Relaxed point defects in MgIn2N2 (R-3m)

Each is one defect in a periodic cell, named by the atoms that it adds and removes. Nearby atoms may have rearranged, and its site needn't be the most stable one. Unless it was free, the lattice is the bulk crystal's, which may come from another functional.

One interstitial Ni atom (In24Mg12N24Ni, charge +2, atomic moments summing to 1.7 μB), loosely relaxed in r2SCAN:
61
Lattice="-4.9581 8.5877 0 -6.6108 1.9084 -7.6938 -8.2635 0.9542 7.6938" pbc="T T T"
N -9.831 5.792 -6.393
N -11.584 8.614 -6.384
N -8.269 2.793 -6.339
In -9.896 3.832 -5.239
In -6.637 3.837 -5.247
In -11.557 6.718 -5.232
In -13.248 9.509 -5.238
In -9.938 9.607 -5.236
In -8.276 6.89 -4.961
In -13.202 9.555 -2.467
In -9.911 3.838 -2.434
In -6.605 3.819 -2.443
In -11.583 6.677 -2.419
In -9.942 9.506 -2.446
In -8.276 6.658 -2.283
N -3.314 1.819 -1.352
N -6.606 1.913 -1.302
N -8.255 4.747 -1.265
N -11.582 4.767 -1.294
N -4.946 4.76 -1.29
N -13.24 7.64 -1.284
N -9.952 7.621 -1.25
N -6.595 7.617 -1.269
N -14.86 10.524 -1.308
Mg -1.682 2.193 -0.165
Mg -4.983 2.84 -0.018
Mg -11.571 2.901 0.002
Mg -8.227 2.918 -0.007
Mg -13.208 5.714 -0.007
Mg -9.953 5.714 0.042
Mg -6.62 5.704 0.027
Mg -3.517 5.92 -0.022
Mg -8.346 8.505 0.037
Mg -11.549 8.601 0.009
Mg -14.634 8.826 -0.04
Ni -16.497 7.221 0.354
N -4.933 0.987 1.306
N -6.575 3.848 1.312
N -13.247 3.862 1.292
N -9.925 3.858 1.293
N -11.606 6.71 1.317
N -8.294 6.679 1.308
N -14.94 6.757 1.334
N -16.539 9.576 1.322
N -13.182 9.602 1.291
In -6.582 1.943 2.448
In -9.904 1.972 2.398
In -13.221 7.699 2.443
In -11.591 4.799 2.453
In -8.27 4.781 2.453
In -9.935 7.65 2.458
In -9.915 1.799 5.14
In -6.605 1.891 5.24
In -11.589 4.72 5.249
In -13.233 7.613 5.23
In -9.913 7.694 5.242
In -8.25 4.734 5.258
N -9.926 5.76 6.268
N -8.272 2.792 6.358
N -11.585 8.586 6.396
Mg -13.188 9.487 7.689

One interstitial Ni atom (In24Mg12N24Ni, charge +4, atomic moments summing to 1.7 μB), relaxed in r2SCAN:
61
Lattice="-4.9581 8.5877 0 -6.6108 1.9084 -7.6938 -8.2635 0.9542 7.6938" pbc="T T T"
N -8.272 2.81 -6.36
N -9.753 5.812 -6.415
N -11.603 8.608 -6.382
In -13.264 9.513 -5.254
In -9.95 9.562 -5.254
In -9.886 3.821 -5.227
In -6.638 3.805 -5.24
In -11.567 6.721 -5.228
In -8.3 6.779 -4.826
In -13.185 9.555 -2.511
In -9.899 3.834 -2.437
In -6.615 3.815 -2.446
In -11.56 6.673 -2.425
In -9.917 9.51 -2.449
In -8.267 6.658 -2.184
N -6.602 1.9 -1.323
N -3.309 1.854 -1.324
N -11.573 4.761 -1.309
N -4.959 4.76 -1.307
N -13.226 7.63 -1.308
N -6.578 7.628 -1.254
N -14.858 10.511 -1.333
N -8.255 4.724 -1.241
N -9.954 7.637 -1.243
Mg -1.681 2.35 -0.11
Mg -11.559 2.909 -0.051
Mg -3.638 5.931 -0.075
Mg -14.505 8.845 -0.1
Mg -5.005 2.825 -0.043
Mg -8.219 2.906 -0.014
Mg -13.17 5.693 -0.046
Mg -9.971 5.701 0.045
Mg -6.633 5.686 0.04
Mg -11.52 8.604 -0.005
Mg -4.956 8.568 -0.007
Mg -8.324 8.557 0.05
Ni -16.485 7.533 0.431
N -4.923 0.999 1.315
N -13.238 3.828 1.289
N -9.943 3.797 1.297
N -6.56 3.846 1.315
N -11.621 6.69 1.302
N -8.313 6.664 1.311
N -15.024 6.772 1.342
N -16.526 9.39 1.258
N -13.158 9.594 1.292
In -9.895 1.911 2.411
In -8.286 4.763 2.441
In -13.217 7.687 2.433
In -6.572 1.944 2.458
In -11.593 4.777 2.45
In -9.947 7.645 2.453
In -9.921 1.832 5.181
In -6.622 1.899 5.237
In -11.616 4.719 5.235
In -13.255 7.626 5.207
In -9.92 7.691 5.234
In -8.232 4.728 5.251
N -9.943 5.747 6.331
N -8.276 2.828 6.386
N -11.59 8.589 6.378

One interstitial Ni atom (In24Mg12N24Ni), loosely relaxed in r2SCAN:
61
Lattice="-4.9581 8.5877 0 -6.6108 1.9084 -7.6938 -8.2635 0.9542 7.6938" pbc="T T T"
N -9.915 5.732 -6.488
N -8.248 2.847 -6.436
N -11.582 8.619 -6.436
In -9.918 3.737 -5.356
In -11.646 6.726 -5.358
In -8.184 6.731 -5.377
In -13.22 9.548 -5.257
In -6.628 3.825 -5.243
In -9.923 9.53 -5.243
Ni -9.914 5.734 -4.027
In -13.205 9.55 -2.45
In -6.627 3.822 -2.432
In -9.921 3.853 -2.358
In -11.536 6.656 -2.357
In -8.299 6.655 -2.369
In -9.916 9.522 -2.432
N -6.608 1.907 -1.302
N -3.305 1.902 -1.301
N -4.96 4.766 -1.301
N -13.205 7.634 -1.312
N -6.627 7.619 -1.32
N -14.865 10.504 -1.312
N -11.616 4.742 -1.183
N -8.236 4.744 -1.196
N -9.917 7.668 -1.195
Mg -11.586 2.873 0.02
Mg -8.252 2.869 0.014
Mg -4.973 2.856 -0.024
Mg -13.226 5.709 0.021
Mg -6.629 5.723 -0.013
Mg -14.845 8.608 -0.036
Mg -11.559 8.602 0.015
Mg -8.275 8.573 -0.015
Mg -4.963 8.585 -0.003
Mg -9.923 5.728 0.058
N -4.987 0.948 1.287
N -13.244 3.81 1.323
N -9.924 3.827 1.325
N -6.639 3.809 1.285
N -14.835 6.678 1.254
N -11.567 6.678 1.322
N -8.263 6.688 1.318
N -16.514 9.587 1.253
N -13.217 9.551 1.291
In -9.907 1.921 2.437
In -8.274 4.775 2.448
In -13.21 7.643 2.437
In -9.924 7.633 2.45
In -6.607 1.92 2.459
In -11.591 4.764 2.458
In -9.926 1.899 5.247
In -13.23 7.624 5.247
In -6.603 1.911 5.274
In -11.571 4.767 5.256
In -8.252 4.766 5.253
In -9.914 7.645 5.253
N -8.278 2.854 6.392
N -9.904 5.729 6.385
N -11.583 8.577 6.393
Mg -9.905 3.809 7.662
Mg -11.572 6.696 7.661

One interstitial Ni atom (In24Mg12N24Ni, charge +1, atomic moments summing to 0.9 μB), loosely relaxed in r2SCAN:
61
Lattice="-4.9581 8.5877 0 -6.6108 1.9084 -7.6938 -8.2635 0.9542 7.6938" pbc="T T T"
N -8.24 2.851 -6.437
N -11.574 8.627 -6.437
N -9.925 5.726 -6.284
In -8.129 6.767 -5.362
In -9.923 3.66 -5.336
In -11.709 6.758 -5.345
In -13.22 9.547 -5.264
In -6.615 3.823 -5.241
In -9.92 9.546 -5.244
Ni -9.914 5.728 -4.072
In -13.206 9.551 -2.458
In -9.919 3.805 -2.373
In -6.604 3.815 -2.433
In -11.578 6.68 -2.367
In -8.261 6.673 -2.391
In -9.912 9.547 -2.436
N -6.611 1.904 -1.3
N -3.306 1.91 -1.275
N -4.954 4.766 -1.271
N -13.221 7.641 -1.313
N -6.621 7.623 -1.32
N -14.867 10.488 -1.31
N -11.598 4.754 -1.241
N -8.249 4.753 -1.248
N -9.917 7.648 -1.248
Mg -4.983 2.847 -0.007
Mg -14.871 2.871 0.001
Mg -11.583 2.869 0.019
Mg -8.255 2.86 0.011
Mg -16.5 5.704 -0.01
Mg -13.227 5.714 0.02
Mg -9.925 5.719 0.043
Mg -6.637 5.733 -0.031
Mg -18.185 8.63 -0.014
Mg -14.836 8.612 -0.036
Mg -11.565 8.605 0.009
Mg -8.267 8.562 -0.033
N -4.994 0.935 1.277
N -13.233 3.818 1.31
N -9.927 3.831 1.304
N -6.655 3.808 1.274
N -14.831 6.673 1.263
N -11.564 6.674 1.302
N -8.261 6.687 1.299
N -13.222 9.548 1.29
N -16.519 9.597 1.262
In -9.903 1.934 2.437
In -8.29 4.779 2.446
In -13.196 7.641 2.438
In -9.928 7.614 2.448
In -6.616 1.913 2.452
In -11.588 4.766 2.457
In -9.922 1.911 5.25
In -6.618 1.905 5.258
In -11.568 4.77 5.269
In -8.271 4.765 5.258
In -13.218 7.623 5.25
In -9.921 7.629 5.258
N -8.27 2.855 6.395
N -9.915 5.724 6.422
N -11.576 8.586 6.392

One interstitial Ni atom (In24Mg12N24Ni, charge +3, atomic moments summing to 2.5 μB), relaxed in r2SCAN:
61
Lattice="-4.9581 8.5877 0 -6.6108 1.9084 -7.6938 -8.2635 0.9542 7.6938" pbc="T T T"
N -8.274 2.815 -6.371
N -9.792 5.808 -6.408
N -11.615 8.608 -6.375
In -13.269 9.515 -5.258
In -9.944 9.539 -5.251
In -9.895 3.819 -5.234
In -6.631 3.796 -5.248
In -11.563 6.703 -5.234
In -8.286 6.681 -4.856
In -13.176 9.564 -2.51
In -9.903 3.832 -2.432
In -6.623 3.82 -2.445
In -11.553 6.675 -2.431
In -9.914 9.521 -2.445
In -8.268 6.667 -2.201
N -6.599 1.907 -1.315
N -3.306 1.866 -1.313
N -11.575 4.763 -1.302
N -4.979 4.771 -1.311
N -13.204 7.639 -1.317
N -6.581 7.637 -1.263
N -14.855 10.506 -1.324
N -8.263 4.732 -1.24
N -9.946 7.642 -1.245
Mg -1.673 2.408 -0.086
Mg -3.684 5.922 -0.073
Mg -14.469 8.831 -0.101
Mg -4.995 2.84 -0.026
Mg -11.566 2.913 -0.038
Mg -8.218 2.911 -0.002
Mg -13.186 5.707 -0.034
Mg -9.97 5.702 0.048
Mg -6.648 5.689 0.044
Mg -11.507 8.605 -0.002
Mg -8.313 8.568 0.047
Mg -4.962 8.577 -0.004
Ni -16.495 7.628 0.401
N -4.929 0.987 1.317
N -13.237 3.812 1.291
N -9.944 3.79 1.304
N -6.574 3.835 1.315
N -14.996 6.748 1.307
N -11.609 6.678 1.307
N -8.307 6.661 1.305
N -16.533 9.395 1.298
N -13.154 9.586 1.299
In -9.898 1.896 2.417
In -8.283 4.757 2.445
In -13.226 7.663 2.418
In -6.575 1.935 2.462
In -11.594 4.763 2.452
In -9.942 7.633 2.452
In -9.921 1.854 5.19
In -6.62 1.899 5.246
In -11.62 4.732 5.241
In -8.22 4.739 5.242
In -13.258 7.637 5.198
In -9.917 7.685 5.239
N -9.922 5.72 6.28
N -8.274 2.835 6.389
N -11.591 8.582 6.387
